Relaxed surfaces of ScNaSe2 (R-3m)

Miller indices refer to the conventional cell with roughly a = 3.9 Å, c = 20.6 Å. A slab's termination, or an adsorbate's site, needn't be the most stable one. Unless it was free, the lattice is the bulk crystal's, which may come from another functional.

A (10-14) slab (6 Na, 6 Sc and 12 Se atoms), relaxed in r2SCAN+rVV10:
24
Lattice="3.911 0 0 0 8.1869 0 0 0 29.2421" pbc="T T F"
Se 0 4.48 7.36
Na 1.956 2.241 7.482
Se 0 8.123 7.642
Sc 1.956 6.218 7.799
Na 0 4.088 10.314
Sc 0 0.042 10.36
Se 1.956 6.31 10.387
Se 1.956 1.897 10.473
Se 0 0.001 13.083
Sc 1.956 1.881 13.208
Se 0 3.759 13.313
Na 1.956 5.964 13.261
Se 1.956 1.846 15.929
Sc 0 3.724 16.034
Na 0 7.828 15.981
Se 1.956 5.604 16.159
Se 0 3.709 18.769
Na 1.956 1.518 18.928
Sc 1.956 5.563 18.882
Se 0 7.482 18.855
Sc 0 7.574 21.443
Se 1.956 5.669 21.6
Na 0 3.364 21.76
Se 1.956 1.125 21.882

A (10-17) slab (14 Na, 14 Sc and 28 Se atoms), relaxed in r2SCAN+rVV10:
56
Lattice="7.8221 0 0 -1.9555 10.4446 0 0 0 30.4011" pbc="T T F"
Na -0.001 6.308 7.562
Se 1.97 4.45 8.16
Se 5.851 4.45 8.161
Sc 3.908 2.702 8.827
Se 1.957 0.892 8.864
Se 5.864 0.911 8.874
Sc 0.001 2.705 8.85
Na 1.986 9.356 9.676
Na 5.834 9.356 9.674
Se -0.001 7.202 10.288
Se 3.911 7.184 10.318
Sc 1.974 5.363 10.713
Sc 5.847 5.362 10.713
Se 0.001 3.532 11.3
Se 3.909 3.517 11.288
Na 1.952 1.366 11.847
Na 5.87 1.373 11.855
Se 1.954 9.74 12.579
Se 5.868 9.739 12.578
Sc 0 7.907 12.974
Sc 3.911 7.89 12.952
Se 1.949 6.057 13.35
Se 5.873 6.057 13.351
Na 0 3.959 14.155
Na 3.911 3.961 14.152
Se 1.956 1.844 14.81
Se 5.866 1.847 14.808
Sc 3.918 0 15.201
Sc 7.815 0 15.2
Se -0.001 8.6 15.591
Se 3.912 8.598 15.593
Na 1.956 6.486 16.246
Na 5.866 6.484 16.249
Se 0.007 4.387 17.051
Se 3.905 4.388 17.05
Sc 1.956 2.538 17.427
Sc 5.867 2.555 17.449
Se 0.002 0.705 17.822
Se 3.91 0.706 17.823
Na 3.908 9.071 18.546
Na 0.004 9.079 18.554
Se 1.954 6.913 19.101
Se 5.869 6.927 19.113
Sc -0.019 5.082 19.688
Sc 3.931 5.083 19.688
Se 1.956 3.242 20.113
Se 5.867 3.26 20.083
Na -0.03 1.089 20.725
Na 3.943 1.088 20.727
Se 3.914 9.533 21.527
Se -0.001 9.552 21.537
Sc 1.954 7.739 21.551
Sc 5.869 7.742 21.574
Se -0.014 5.995 22.241
Se 3.926 5.994 22.24
Na 1.957 4.136 22.839
